Relaxed structures from a DFT study of these cases:
- N on O's site with added F near the interface of amorphous SiO2 on amorphous InGaZnO4 (model 2)
- N on O's site near the interface of amorphous SiO2 on amorphous InGaZnO4 (model 2)

They can include metastable forms and reference structures, such as a clean host or a free molecule. Learned potentials proposed many of the starting structures, and made any amorphous part.

A periodic cell (Ga20In20NO149Si35Zn20, charge +2, net moment 1 μB), relaxed in r2SCAN:
245
Lattice="11 0 0 0 11 0 0 0 26.7144" pbc="T T T"
O 6.962 1.44 0.146
In 8.37 5.74 0.07
In 10.999 9.005 0.074
Zn 8.989 1.178 0.212
O 3.512 9.027 0.153
Zn 10.712 3.502 0.611
O 7.215 3.934 0.561
O 6.708 6.883 0.756
Zn 5.852 0.135 0.887
O 6.758 9.451 0.908
O 9.684 10.555 1.039
Ga 2.541 10.493 1.08
Zn 2.661 7.53 1.224
O 9.736 7.824 1.318
Zn 2.339 2.548 1.671
O 3.938 6.193 1.686
O 4.22 0.034 1.777
O 9.527 2.383 1.792
O 1.429 9.167 1.811
O 0.996 4.058 2.023
O 1.607 0.837 2.131
O 9.059 5.319 2.088
Zn 10.696 6.519 2.329
In 8.428 9.169 2.269
Zn 10.573 0.729 2.435
In 7.888 3.418 2.584
In 5.706 6.601 2.577
O 1.473 6.812 2.931
O 3.453 3.279 3.007
In 2.812 5.219 3.183
O 6.573 2.016 3.393
Ga 4.576 10.23 3.428
O 7.44 7.613 3.464
O 9.026 10.794 3.497
Ga 1.612 8.562 3.62
O 6.749 5.041 3.659
O 3.526 8.738 3.697
O 6.393 10.173 3.738
In 0.071 3.574 3.814
Ga 8.483 5.958 3.831
Zn 4.778 2.391 4.009
Zn 1.925 0.777 4.187
O 0.175 1.588 4.242
O 9.142 4.018 4.391
O 4.436 6.226 4.411
O 10.054 6.718 4.407
O 3.85 0.588 4.458
Ga 7.249 0.683 4.477
O 0.875 9.976 4.613
Zn 10.081 0.023 5.144
O 1.549 4.614 5.088
Zn 6.863 8.643 5.105
Ga 5.729 5.129 5.342
Ga 3.713 7.689 5.43
O 1.786 7.757 5.53
O 8.629 1.248 5.61
O 4.564 3.621 5.645
O 5.016 8.995 5.953
Ga 2.759 3.593 6.148
In 0.222 6.31 6.096
O 6.674 6.696 6.149
O 8.315 9.509 6.082
O 6.154 0.906 6.197
O 2.444 1.755 6.34
In 9.031 3.206 6.391
O 7.038 4.187 6.414
In 4.231 0.068 6.488
Ga 1.065 9.409 6.456
O 10.967 10.925 6.897
O 4.01 6.628 7.001
O 9.568 5.263 7.074
Zn 6.096 2.646 7.204
O 10.94 2.965 7.212
Zn 7.827 0.281 7.282
Ga 7.779 5.73 7.323
O 2.648 9.847 7.273
Ga 0.902 1.415 7.37
Zn 5.586 7.731 7.459
O 10.829 8.288 7.456
Ga 9.003 8.739 7.58
O 2.663 4.116 7.944
O 7.993 2.162 8.046
O 1.131 6.17 8.102
Ga 3.02 6.004 8.377
O 8.203 7.29 8.41
Zn 0.546 4.318 8.477
O 4.385 0.577 8.556
O 8.296 9.999 8.781
Zn 3.281 2.469 8.888
O 5.328 3.037 8.935
O 1.551 1.512 9.1
O 7.352 5.026 9.114
O 5.407 8.659 9.051
In 3.55 9.646 9.149
Ga 0.66 7.744 9.233
O 2.603 7.679 9.592
Ga 8.499 2.49 9.754
Ga 5.718 4.596 9.82
O 4.258 5.734 9.796
Ga 8.813 6.055 9.832
Zn 9.769 10.365 10.023
O 9.802 1.267 10.127
O 0.495 9.483 10.059
O 9.49 4.121 10.175
O 10.372 6.954 10.292
In 5.232 1.25 10.392
N 0.006 3.937 10.371
In 6.99 8.783 10.35
Ga 0.422 2.044 10.452
O 3.636 2.552 10.858
O 3.506 10.591 11.005
O 7.247 2.083 11.063
O 7.899 6.921 11.21
Ga 3.731 7.075 11.159
O 6.068 10.536 11.291
O 8.662 9.601 11.552
In 1.574 10.224 11.691
O 5.707 4.545 11.765
Ga 3.803 3.971 11.915
O 5.379 7.821 11.853
O 0.91 1.229 12.007
Zn 10.964 4.805 12.091
O 3.097 5.68 12.269
In 9.656 7.891 12.292
O 2.794 8.329 12.299
In 7.539 0.287 12.491
Zn 7.054 3.308 12.665
In 4.438 9.667 12.732
In 6.694 6.336 12.832
O 10.898 6.403 12.998
Zn 1.512 7.294 13.297
O 0.374 9.139 13.287
O 8.152 4.695 13.445
O 6.106 1.877 13.458
O 2.995 3.412 13.478
O 10.517 3.553 13.652
O 2.438 10.679 13.721
O 8.956 0.779 13.778
In 1.182 2.153 13.797
O 8.186 7.512 13.862
O 5.679 10.514 14.148
In 3.369 5.187 14.433
O 5.28 6.252 14.438
Si 1.174 9.997 14.458
Si 9.268 4.131 14.558
Si 5.62 1.032 14.765
O 0.167 0.186 14.928
Si 9.528 0.049 15.076
O 2.138 6.657 15.161
O 9.001 9.534 15.2
O 4.165 1.494 15.305
O 8.386 3.049 15.379
Si 8.215 8.141 15.36
O 4.084 8.306 15.624
O 1.707 2.62 15.658
O 9.844 5.11 15.73
Si 5.341 7.282 15.735
O 1.542 9.108 15.746
O 6.65 8.185 15.805
O 6.632 1.231 16.02
Si 2.571 7.926 16.113
Si 3.203 2.458 16.161
O 3.934 4.018 16.203
O 9.187 0.795 16.456
Si 8.03 1.915 16.474
O 8.944 7.34 16.538
O 5.108 6.273 16.979
Si 9.423 5.904 17.091
Si 4.682 4.795 17.48
O 3.12 1.983 17.681
O 2.586 7.663 17.679
O 5.941 3.935 17.909
O 8.235 5.144 17.885
O 8.032 2.502 17.972
O 10.585 6.187 18.178
O 0.723 0.824 18.433
Si 7.44 3.893 18.528
O 3.627 4.893 18.667
Si 1.989 1.815 18.817
O 1.375 3.236 19.275
Si 2.585 7.985 19.272
O 9.863 9.802 19.277
Si 10.832 0.09 19.591
O 3.002 9.512 19.556
Si 10.86 6.582 19.739
O 1.127 7.576 19.802
O 2.871 1.144 20
O 7.416 3.915 20.137
O 3.646 7.077 20.063
Si 3.793 5.483 20.181
O 9.881 1.161 20.372
O 9.676 7.449 20.444
O 0.128 5.191 20.545
Si 9.274 9.012 20.616
Si 2.538 10.679 20.589
Si 1.251 4.026 20.685
O 5.266 5.245 20.718
O 0.939 10.573 20.67
O 7.679 9.064 20.969
O 2.657 4.756 21.058
Si 6.51 4.473 21.369
Si 9.361 0.608 21.815
O 0.969 2.892 21.805
O 7.74 0.55 21.928
O 9.795 9.996 21.859
O 3.155 10.582 22.05
Si 7.207 10.019 22.224
O 5.894 3.266 22.251
O 7.336 5.519 22.251
O 5.613 9.888 22.308
O 10.014 1.534 22.964
Si 4.399 10.642 23.049
Si 0.443 2.27 23.189
O 4.918 1.117 23.437
O 9.589 4.959 23.419
O 8.861 7.403 23.406
Si 8.255 5.89 23.522
Si 5.324 2.658 23.615
O 7.788 9.709 23.72
O 1.361 1.209 24.03
O 3.953 3.378 24.177
O 0.464 3.471 24.263
O 0.902 6.01 24.285
Si 8.841 8.681 24.398
O 3.904 9.933 24.409
Si 10.755 4.883 24.507
O 6.464 2.869 24.764
O 3.178 7.357 24.797
O 7.524 5.651 24.918
O 10.253 9.255 24.89
Si 2.029 6.371 25.385
Si 3.985 8.648 25.368
O 5.559 8.274 25.457
Si 1.184 1.252 25.649
Si 3.445 3.523 25.701
O 8.149 8.175 25.81
O 2.728 4.957 25.912
O 10.215 4.901 26.064
O 10.766 1.806 26.217
O 2.361 2.354 26.252
O 1.506 10.79 26.265
Si 6.342 2.909 26.377
Si 6.717 8.218 26.544
O 1.28 7.141 26.602
O 4.733 3.169 26.674

A periodic cell (Ga20In20NO149Si35Zn20, charge +1), relaxed in r2SCAN:
245
Lattice="11 0 0 0 11 0 0 0 26.7144" pbc="T T T"
In 10.998 9.001 0.008
O 6.97 1.453 0.116
In 8.419 5.807 0.089
O 3.525 9.015 0.149
Zn 9.004 1.114 0.184
O 7.225 3.964 0.539
Zn 10.701 3.478 0.626
O 6.717 6.918 0.741
Zn 5.872 0.167 0.917
O 6.785 9.483 0.882
O 9.736 10.494 0.935
Ga 2.544 10.485 1.07
Zn 2.68 7.527 1.232
O 9.742 7.731 1.223
Zn 2.338 2.542 1.692
O 3.978 6.2 1.686
O 4.224 0.03 1.769
O 9.508 2.339 1.755
O 1.429 9.157 1.799
O 0.988 4.049 2.041
O 1.615 0.824 2.108
O 9.077 5.297 2.076
In 8.506 9.159 2.19
Zn 10.751 6.485 2.277
Zn 10.563 0.691 2.38
In 7.903 3.423 2.542
In 5.745 6.618 2.58
O 1.513 6.805 2.922
O 3.499 3.273 2.983
In 2.864 5.214 3.183
O 6.61 1.978 3.328
O 7.488 7.611 3.447
Ga 4.567 10.242 3.434
O 8.977 10.735 3.48
Ga 1.63 8.567 3.606
O 6.777 5.046 3.673
O 3.538 8.736 3.681
O 6.366 10.152 3.733
Ga 8.524 5.959 3.808
In 0.114 3.567 3.868
Zn 4.831 2.369 3.998
Zn 1.935 0.768 4.146
O 0.188 1.577 4.233
Ga 7.419 0.603 4.274
O 9.155 4.022 4.347
O 4.477 6.244 4.416
O 10.113 6.708 4.355
O 3.852 0.602 4.462
O 0.916 9.982 4.612
Zn 10.11 0.042 5.109
O 1.617 4.637 5.073
Zn 6.872 8.649 5.081
Ga 5.761 5.139 5.354
Ga 3.737 7.704 5.423
O 1.815 7.774 5.518
O 8.591 1.237 5.573
O 4.609 3.623 5.586
O 5.034 9 5.941
In 0.305 6.343 6.03
Ga 2.824 3.597 6.135
O 8.328 9.451 6.08
O 6.682 6.701 6.217
O 6.129 0.914 6.31
O 2.462 1.768 6.346
In 8.945 3.172 6.288
In 4.235 0.105 6.512
O 7.034 4.197 6.476
Ga 1.097 9.458 6.455
O 10.991 10.949 6.937
O 10.93 3.041 6.96
O 9.57 5.335 6.981
O 3.989 6.658 7.012
Zn 7.829 0.265 7.212
Ga 0.869 1.508 7.287
Zn 6.126 2.616 7.273
O 2.697 9.827 7.266
Ga 7.784 5.743 7.388
Zn 5.546 7.767 7.471
O 10.9 8.29 7.461
Ga 9.055 8.698 7.542
O 2.838 4.088 7.907
O 8.099 2.159 8.048
O 1.136 6.096 8.137
Zn 10.981 4.481 8.258
Ga 3.046 5.908 8.366
O 8.275 7.297 8.498
O 4.275 0.644 8.627
O 8.441 10.031 8.724
Zn 3.262 2.468 8.91
O 5.432 2.998 9.031
O 5.464 8.753 9.048
O 1.382 1.717 9.061
O 7.452 4.989 9.165
Ga 0.776 7.761 9.223
In 3.544 9.682 9.172
O 2.686 7.665 9.591
Ga 8.546 2.716 9.705
Zn 10.064 10.354 9.743
O 4.338 5.737 9.777
N 9.821 4.199 9.886
Ga 5.785 4.584 9.861
Ga 8.979 6.04 9.91
O 0.815 9.605 9.957
In 7.166 8.773 10.228
O 9.683 1.246 10.339
O 10.482 7.105 10.334
In 5.255 1.267 10.479
Ga 0.38 2.011 10.521
O 10.98 3.847 10.801
O 3.618 2.575 10.867
O 7.33 2.254 11.071
Ga 3.807 7.091 11.121
O 3.675 10.645 11.069
O 8 6.894 11.247
O 6.368 10.598 11.247
O 8.951 9.545 11.348
O 5.713 4.565 11.803
O 5.492 7.796 11.772
In 1.728 10.249 11.782
In 8.202 0.444 11.881
Ga 3.787 3.989 11.928
O 0.9 1.206 12.027
O 3.157 5.747 12.265
In 9.724 7.871 12.325
O 2.926 8.421 12.318
Zn 10.873 4.693 12.517
In 4.777 9.645 12.594
Zn 6.968 3.232 12.796
In 6.717 6.282 12.816
O 0 6.422 13.047
Zn 1.623 7.34 13.237
O 0.392 9.136 13.272
O 5.681 2.025 13.375
O 2.797 3.514 13.424
O 8.162 4.587 13.514
O 8.579 0.653 13.831
O 10.444 3.333 13.813
In 1.286 1.998 13.895
O 8.203 7.408 13.861
O 2.187 10.905 13.861
O 5.382 10.557 14.255
In 3.325 5.221 14.431
O 5.235 6.293 14.414
Si 0.997 10.04 14.52
Si 5.372 1.109 14.674
Si 9.214 4 14.676
O 10.909 0.166 14.966
Si 9.281 10.958 15.08
O 2.105 6.702 15.156
O 9.039 9.374 15.205
O 3.925 1.578 15.278
Si 8.166 8.039 15.356
O 8.303 2.986 15.518
O 4.026 8.348 15.644
O 1.598 2.768 15.731
Si 5.282 7.331 15.704
O 6.596 8.231 15.717
O 9.835 5.032 15.776
O 1.455 9.14 15.772
O 6.351 1.36 15.961
Si 2.513 7.972 16.114
Si 3.096 2.563 16.216
O 3.883 4.095 16.221
O 8.832 0.607 16.476
Si 7.782 1.826 16.513
O 8.752 7.188 16.578
O 5.096 6.336 16.971
Si 9.396 5.82 17.134
Si 4.654 4.87 17.485
O 3.086 2.073 17.731
O 2.533 7.694 17.682
O 5.913 4.013 17.908
O 7.81 2.351 18.037
O 8.325 4.966 17.984
O 10.566 6.231 18.174
O 0.689 0.883 18.442
Si 7.377 3.807 18.572
O 3.609 4.96 18.682
Si 1.948 1.876 18.849
O 1.329 3.296 19.298
Si 2.553 8.027 19.27
O 9.838 9.848 19.261
O 2.965 9.559 19.54
Si 10.803 0.134 19.594
Si 10.83 6.623 19.739
O 1.1 7.614 19.817
O 2.829 1.192 20.024
O 3.623 7.135 20.072
O 7.326 3.846 20.175
Si 3.769 5.54 20.199
O 9.854 1.204 20.378
O 9.637 7.494 20.42
O 0.087 5.242 20.561
Si 9.242 9.056 20.596
Si 2.509 10.715 20.589
Si 1.216 4.082 20.71
O 0.911 10.608 20.668
O 5.236 5.289 20.753
O 7.648 9.117 20.945
O 2.622 4.818 21.068
Si 6.445 4.451 21.396
Si 9.34 0.642 21.822
O 0.946 2.934 21.816
O 9.771 10.03 21.839
O 7.719 0.588 21.937
O 3.142 10.601 22.039
O 5.788 3.245 22.242
Si 7.192 10.052 22.223
O 7.314 5.446 22.287
O 5.599 9.911 22.311
O 10.009 1.552 22.971
Si 4.373 10.641 23.058
Si 0.44 2.288 23.201
O 8.783 7.403 23.346
O 9.603 4.982 23.43
O 4.886 1.106 23.487
Si 8.243 5.877 23.533
Si 5.282 2.653 23.635
O 7.801 9.732 23.701
O 1.371 1.222 24.017
O 3.919 3.38 24.191
O 0.468 3.481 24.275
O 0.921 6.008 24.288
Si 8.847 8.671 24.354
O 3.86 9.899 24.387
Si 10.764 4.894 24.524
O 6.45 2.893 24.746
O 3.208 7.325 24.799
O 10.294 9.167 24.793
O 7.549 5.655 24.945
Si 2.044 6.362 25.395
O 5.572 8.301 25.431
Si 3.99 8.635 25.366
Si 1.2 1.248 25.644
Si 3.443 3.52 25.726
O 8.153 8.201 25.776
O 2.726 4.95 25.941
O 10.237 4.904 26.079
O 10.783 1.8 26.199
O 1.539 10.78 26.231
O 2.371 2.346 26.259
Si 6.358 2.928 26.366
Si 6.728 8.25 26.525
O 1.302 7.143 26.601
O 4.747 3.174 26.674

A periodic cell (Ga20In20NO149Si35Zn20, charge -1), relaxed in r2SCAN:
245
Lattice="11 0 0 0 11 0 0 0 26.7144" pbc="T T T"
In 8.395 5.783 0.1
In 10.996 9.04 0.081
Zn 9.026 1.163 0.249
O 6.986 1.445 0.161
O 3.521 9.059 0.15
O 7.247 3.95 0.536
Zn 10.722 3.523 0.636
O 6.704 6.917 0.733
O 6.816 9.498 0.911
O 9.751 10.553 1.004
Zn 5.922 0.191 1.06
Ga 2.547 10.524 1.119
Zn 2.663 7.566 1.251
O 9.73 7.82 1.299
O 3.964 6.246 1.682
O 4.229 0.046 1.811
O 9.527 2.41 1.785
Zn 2.35 2.551 1.756
O 1.44 9.179 1.817
O 1.014 4.066 2.032
O 9.074 5.332 2.089
O 1.624 0.85 2.162
In 8.497 9.246 2.291
Zn 10.699 6.569 2.369
Zn 10.56 0.742 2.469
In 7.894 3.443 2.606
In 5.723 6.671 2.591
O 3.571 3.349 2.929
O 1.495 6.837 2.926
In 2.846 5.25 3.199
O 6.592 2.005 3.361
O 7.474 7.653 3.445
Ga 4.563 10.268 3.489
O 8.931 10.854 3.549
O 6.747 5.08 3.635
Ga 1.622 8.586 3.65
O 3.529 8.763 3.698
O 6.371 10.214 3.746
In 0.064 3.625 3.83
Ga 8.491 5.986 3.849
Zn 4.81 2.414 4.034
Zn 1.913 0.822 4.284
O 0.169 1.646 4.252
O 9.14 4.079 4.4
O 4.435 6.278 4.401
O 10.079 6.751 4.394
O 3.856 0.642 4.496
Ga 7.351 0.699 4.473
O 0.909 10.018 4.615
O 1.557 4.645 5.07
Zn 6.89 8.703 5.109
Zn 10.063 0.115 5.171
Ga 5.715 5.166 5.332
Ga 3.718 7.736 5.45
O 1.791 7.781 5.534
O 4.534 3.673 5.593
O 8.641 1.406 5.671
O 5.023 9.046 5.947
In 0.203 6.349 6.144
O 6.647 6.779 6.078
O 8.32 9.603 6.073
O 6.18 0.984 6.222
Ga 2.748 3.622 6.156
O 2.383 1.796 6.304
O 7.019 4.254 6.384
In 4.294 0.104 6.526
In 9.069 3.313 6.475
Ga 1.076 9.48 6.463
O 10.977 10.978 6.926
O 9.492 5.371 7.022
O 4.02 6.668 6.999
O 2.684 9.882 7.25
Zn 7.88 0.452 7.317
Zn 6.17 2.721 7.26
Ga 7.714 5.848 7.297
Ga 0.892 1.475 7.429
O 10.975 3.075 7.389
O 10.84 8.328 7.42
Zn 5.592 7.781 7.476
Ga 9.023 8.861 7.57
O 2.74 4.134 7.934
O 8.049 2.329 8.149
O 1.101 6.144 8.116
Ga 2.999 6.048 8.359
O 8.171 7.443 8.363
O 4.428 0.606 8.593
Zn 0.699 4.293 8.771
O 8.347 10.155 8.768
Zn 3.331 2.482 8.912
O 5.374 3.067 8.964
O 7.106 5.313 9.003
O 1.66 1.387 9.1
O 5.39 8.736 9.05
Ga 0.623 7.783 9.212
In 3.516 9.719 9.173
O 2.561 7.745 9.531
O 4.162 5.769 9.802
Ga 8.672 6.105 9.832
Ga 8.577 2.708 9.865
Ga 5.632 4.637 9.901
O 0.465 9.534 10.02
Zn 9.813 10.568 10.02
O 9.931 1.485 10.125
O 10.298 7.018 10.215
In 7.028 8.927 10.276
In 5.277 1.329 10.44
O 9.166 4.375 10.44
Ga 0.646 2.021 10.527
N 0.992 3.869 10.683
O 3.747 2.666 10.869
O 7.305 2.069 11.102
Ga 3.696 7.074 11.138
O 3.459 10.592 11.055
O 7.857 7.128 11.17
O 6.06 10.574 11.318
O 8.716 9.725 11.511
Ga 2.648 3.919 11.586
O 5.927 4.729 11.724
In 1.533 10.108 11.72
Zn 10.61 4.688 11.831
O 5.283 7.848 11.885
O 0.851 1.07 12.095
O 2.996 5.682 12.236
In 9.652 7.926 12.221
O 2.675 8.26 12.258
In 7.597 0.346 12.459
Zn 6.953 3.376 12.632
In 4.378 9.639 12.743
In 6.694 6.392 12.763
O 10.755 6.292 12.866
Zn 1.462 6.995 13.129
O 0.275 9.078 13.275
O 2.573 3.402 13.382
O 6.203 1.843 13.507
O 10.31 3.442 13.629
O 8.025 4.721 13.604
O 8.16 7.577 13.829
O 2.438 10.473 13.794
O 8.946 0.674 13.884
In 0.932 2.115 13.861
In 3.48 5.04 14.215
O 5.611 10.469 14.174
O 5.282 6.197 14.405
Si 1.124 9.84 14.462
Si 9.161 4.079 14.593
Si 5.624 0.981 14.755
O 0.165 0.049 15.014
O 2.181 6.458 15.066
O 4.162 1.515 15.229
Si 9.526 10.95 15.169
Si 8.157 8.084 15.36
O 8.99 9.454 15.386
O 8.311 3.011 15.485
O 4.017 8.22 15.6
O 1.643 2.459 15.715
Si 5.293 7.223 15.689
O 1.418 8.875 15.722
O 9.859 5 15.766
O 6.586 8.149 15.789
Si 2.511 7.734 16.019
O 6.595 1.12 16.065
Si 3.167 2.402 16.116
O 3.892 3.969 16.14
O 9.188 0.751 16.526
Si 7.984 1.824 16.514
O 8.806 7.19 16.525
O 5.097 6.216 16.951
Si 9.394 5.81 17.087
Si 4.662 4.732 17.407
O 2.536 7.499 17.61
O 3.176 1.95 17.66
O 5.931 3.886 17.855
O 8.274 5.019 17.949
O 7.953 2.372 18.038
O 10.558 6.179 18.157
O 0.757 0.778 18.4
Si 7.403 3.798 18.53
O 3.649 4.812 18.641
Si 2.029 1.768 18.772
Si 2.578 7.908 19.171
O 1.403 3.178 19.258
O 9.874 9.773 19.26
O 2.996 9.447 19.436
Si 10.866 0.049 19.555
Si 10.861 6.546 19.711
O 1.138 7.527 19.778
O 2.902 1.075 19.955
O 3.657 7.037 19.983
O 7.354 3.84 20.143
Si 3.807 5.446 20.131
O 9.943 1.136 20.35
O 9.699 7.426 20.446
O 0.132 5.143 20.502
Si 2.571 10.596 20.508
Si 9.302 8.99 20.609
O 0.974 10.501 20.619
Si 1.268 3.987 20.654
O 5.263 5.244 20.731
O 2.663 4.739 21.019
O 7.711 9.054 20.974
Si 6.49 4.441 21.376
Si 9.41 0.595 21.793
O 1.002 2.866 21.789
O 9.838 9.983 21.837
O 7.787 0.546 21.892
O 3.215 10.473 21.956
Si 7.257 10.021 22.23
O 5.855 3.248 22.259
O 7.351 5.46 22.255
O 5.667 9.883 22.328
O 10.051 1.525 22.942
Si 4.404 10.608 23.019
Si 0.475 2.271 23.189
O 4.867 1.106 23.389
O 9.632 5 23.406
O 8.806 7.41 23.366
Si 8.265 5.88 23.523
Si 5.302 2.634 23.628
O 7.865 9.748 23.716
O 1.39 1.221 24.038
O 3.95 3.37 24.195
O 0.484 3.491 24.23
O 0.951 6.015 24.289
Si 8.88 8.668 24.39
O 3.875 9.908 24.363
Si 10.786 4.904 24.51
O 6.461 2.817 24.758
O 3.233 7.348 24.817
O 10.322 9.159 24.844
O 7.561 5.633 24.925
Si 2.064 6.383 25.407
Si 4.004 8.669 25.383
O 5.592 8.356 25.456
Si 1.21 1.275 25.669
Si 3.465 3.528 25.731
O 8.164 8.188 25.791
O 2.756 4.965 25.926
O 10.236 4.914 26.054
O 10.789 1.843 26.196
O 2.383 2.368 26.259
O 1.539 10.815 26.271
Si 6.374 2.906 26.383
O 1.306 7.161 26.601
Si 6.745 8.271 26.556
O 4.768 3.181 26.673

A periodic cell (Ga20In20NO149Si35Zn20, net moment 1 μB), relaxed in r2SCAN:
245
Lattice="11 0 0 0 11 0 0 0 26.7144" pbc="T T T"
O 6.985 1.446 0.149
In 8.403 5.786 0.092
In 10.994 9.026 0.061
Zn 9.024 1.147 0.227
O 3.521 9.045 0.153
O 7.243 3.95 0.533
Zn 10.721 3.506 0.616
O 6.708 6.909 0.741
O 6.796 9.485 0.903
Zn 5.898 0.177 0.993
O 9.744 10.534 0.986
Ga 2.541 10.514 1.106
Zn 2.661 7.555 1.24
O 9.728 7.793 1.282
Zn 2.35 2.542 1.723
O 3.956 6.231 1.686
O 4.226 0.043 1.793
O 9.531 2.395 1.779
O 1.437 9.169 1.812
O 1.014 4.066 2.017
O 9.076 5.318 2.089
O 1.621 0.842 2.157
Zn 10.706 6.547 2.346
In 8.488 9.215 2.258
Zn 10.559 0.718 2.442
In 7.887 3.425 2.575
In 5.717 6.653 2.587
O 1.485 6.826 2.94
O 3.53 3.318 2.962
In 2.835 5.235 3.186
O 6.593 1.985 3.348
O 7.465 7.63 3.453
Ga 4.555 10.253 3.461
O 8.931 10.802 3.53
O 6.744 5.058 3.636
Ga 1.625 8.585 3.635
O 3.529 8.744 3.703
In 0.06 3.601 3.8
Ga 8.486 5.972 3.827
O 6.354 10.171 3.753
Zn 4.81 2.384 4.017
O 0.148 1.627 4.243
Zn 1.909 0.826 4.266
Ga 7.35 0.65 4.415
O 9.136 4.056 4.384
O 4.431 6.249 4.415
O 10.064 6.729 4.408
O 3.85 0.617 4.486
O 0.909 10.006 4.616
Zn 10.076 0.076 5.144
O 1.541 4.636 5.076
Zn 6.875 8.668 5.114
Ga 5.723 5.136 5.324
Ga 3.713 7.705 5.455
O 1.79 7.776 5.539
O 8.616 1.319 5.634
O 4.561 3.634 5.596
O 5.021 9.002 5.967
Ga 2.759 3.61 6.141
In 0.252 6.34 6.093
O 6.636 6.726 6.126
O 8.303 9.557 6.092
O 6.162 0.955 6.215
O 2.352 1.792 6.271
In 9.005 3.221 6.378
O 7.037 4.221 6.395
In 4.291 0.068 6.507
Ga 1.08 9.477 6.464
O 10.972 10.963 6.927
O 3.957 6.658 7.033
O 9.541 5.298 7.072
Zn 6.127 2.683 7.232
Zn 7.84 0.374 7.28
Ga 7.724 5.787 7.321
O 2.682 9.879 7.26
Ga 0.881 1.476 7.407
O 10.867 3.004 7.366
O 10.863 8.309 7.435
Zn 5.551 7.732 7.491
Ga 9.042 8.829 7.572
O 2.796 4.099 7.905
O 8.022 2.258 8.111
O 1.041 6.079 8.171
O 8.225 7.379 8.349
Ga 2.949 5.94 8.369
Zn 10.862 4.543 8.544
O 4.426 0.607 8.578
O 8.344 10.106 8.778
Zn 3.332 2.492 8.887
O 5.399 3.071 8.966
O 1.661 1.422 9.078
O 7.164 5.261 9.064
O 5.402 8.711 9.06
Ga 0.644 7.801 9.226
In 3.53 9.705 9.168
O 2.557 7.727 9.541
Ga 8.602 2.69 9.784
O 4.129 5.724 9.832
Ga 8.7 6.173 9.826
Ga 5.639 4.638 9.912
O 0.483 9.561 10.02
Zn 9.813 10.556 10.004
O 9.948 1.48 10.118
O 9.491 4.383 10.075
O 10.328 7.051 10.261
In 7.015 8.944 10.308
In 5.331 1.349 10.38
Ga 0.666 1.99 10.501
O 3.765 2.631 10.856
N 1.045 3.771 11.034
O 3.473 10.579 11.046
O 7.365 2.159 11.091
Ga 3.698 7.085 11.137
O 7.875 7.127 11.187
O 6.091 10.631 11.304
O 8.719 9.743 11.523
Ga 2.841 3.929 11.672
O 5.917 4.745 11.742
In 1.552 10.109 11.724
O 5.302 7.879 11.864
Zn 10.642 4.724 11.966
O 0.88 1.086 12.091
O 3.048 5.701 12.287
In 9.65 7.968 12.26
O 2.694 8.268 12.273
In 7.628 0.399 12.448
Zn 6.937 3.397 12.665
In 4.389 9.665 12.748
In 6.684 6.42 12.78
O 10.759 6.344 12.912
Zn 1.471 7.055 13.188
O 0.304 9.089 13.296
O 2.672 3.4 13.443
O 6.207 1.847 13.494
O 8.09 4.748 13.53
O 10.351 3.475 13.644
O 8.995 0.735 13.849
O 8.149 7.608 13.842
O 2.454 10.505 13.789
In 0.979 2.12 13.865
O 5.622 10.482 14.175
In 3.487 5.09 14.294
O 5.305 6.234 14.434
Si 1.148 9.875 14.477
Si 9.175 4.11 14.59
Si 5.633 0.995 14.758
O 0.184 0.088 15.001
Si 9.542 0.005 15.148
O 2.178 6.511 15.094
O 4.178 1.532 15.244
O 8.98 9.516 15.35
O 8.282 3.05 15.439
Si 8.171 8.131 15.372
O 4.036 8.248 15.627
O 1.655 2.48 15.721
Si 5.313 7.253 15.729
O 1.447 8.93 15.747
O 9.849 5.027 15.768
O 6.61 8.172 15.836
O 6.617 1.142 16.054
Si 3.178 2.415 16.135
Si 2.528 7.781 16.059
O 3.895 3.988 16.166
O 9.213 0.818 16.497
Si 7.994 1.872 16.5
O 8.877 7.254 16.514
O 5.097 6.233 16.973
Si 9.397 5.85 17.092
Si 4.657 4.753 17.442
O 2.546 7.529 17.64
O 3.172 1.956 17.672
O 5.92 3.896 17.879
O 8.231 5.087 17.918
O 7.982 2.436 18.012
O 10.559 6.175 18.172
O 0.753 0.788 18.411
Si 7.406 3.844 18.529
O 3.631 4.839 18.658
Si 2.023 1.778 18.787
Si 2.575 7.925 19.209
O 1.4 3.192 19.262
O 9.874 9.778 19.263
O 2.991 9.462 19.469
Si 10.858 0.059 19.567
Si 10.855 6.551 19.728
O 1.129 7.536 19.793
O 2.897 1.09 19.971
O 3.648 7.048 20.021
O 7.375 3.875 20.139
Si 3.796 5.456 20.157
O 9.923 1.141 20.354
O 9.686 7.429 20.447
O 0.126 5.149 20.517
Si 2.561 10.616 20.534
Si 9.291 8.995 20.609
O 0.963 10.522 20.639
Si 1.26 3.992 20.664
O 5.258 5.241 20.731
O 2.655 4.741 21.04
O 7.699 9.058 20.967
Si 6.492 4.447 21.376
Si 9.393 0.597 21.797
O 0.99 2.861 21.788
O 9.822 9.986 21.84
O 7.77 0.547 21.897
O 3.196 10.495 21.985
O 5.864 3.241 22.247
Si 7.241 10.02 22.225
O 7.338 5.47 22.263
O 5.65 9.879 22.322
O 10.038 1.522 22.948
Si 4.403 10.613 23.029
Si 0.465 2.265 23.187
O 4.882 1.105 23.402
O 9.618 4.988 23.408
O 8.808 7.407 23.366
Si 8.258 5.88 23.525
Si 5.309 2.636 23.619
O 7.845 9.74 23.713
O 1.386 1.215 24.03
O 3.953 3.37 24.185
O 0.478 3.483 24.233
O 0.937 6.01 24.284
Si 8.87 8.668 24.383
O 3.883 9.915 24.379
Si 10.777 4.896 24.504
O 6.466 2.834 24.75
O 3.214 7.349 24.809
O 10.312 9.166 24.835
O 7.555 5.639 24.93
Si 2.053 6.376 25.398
Si 3.997 8.659 25.378
O 5.58 8.324 25.451
Si 1.21 1.264 25.657
Si 3.464 3.525 25.718
O 8.159 8.188 25.79
O 2.751 4.96 25.919
O 10.234 4.907 26.054
O 10.789 1.828 26.194
O 2.383 2.361 26.254
O 1.538 10.804 26.262
Si 6.372 2.909 26.372
Si 6.736 8.255 26.547
O 1.299 7.147 26.602
O 4.764 3.178 26.668
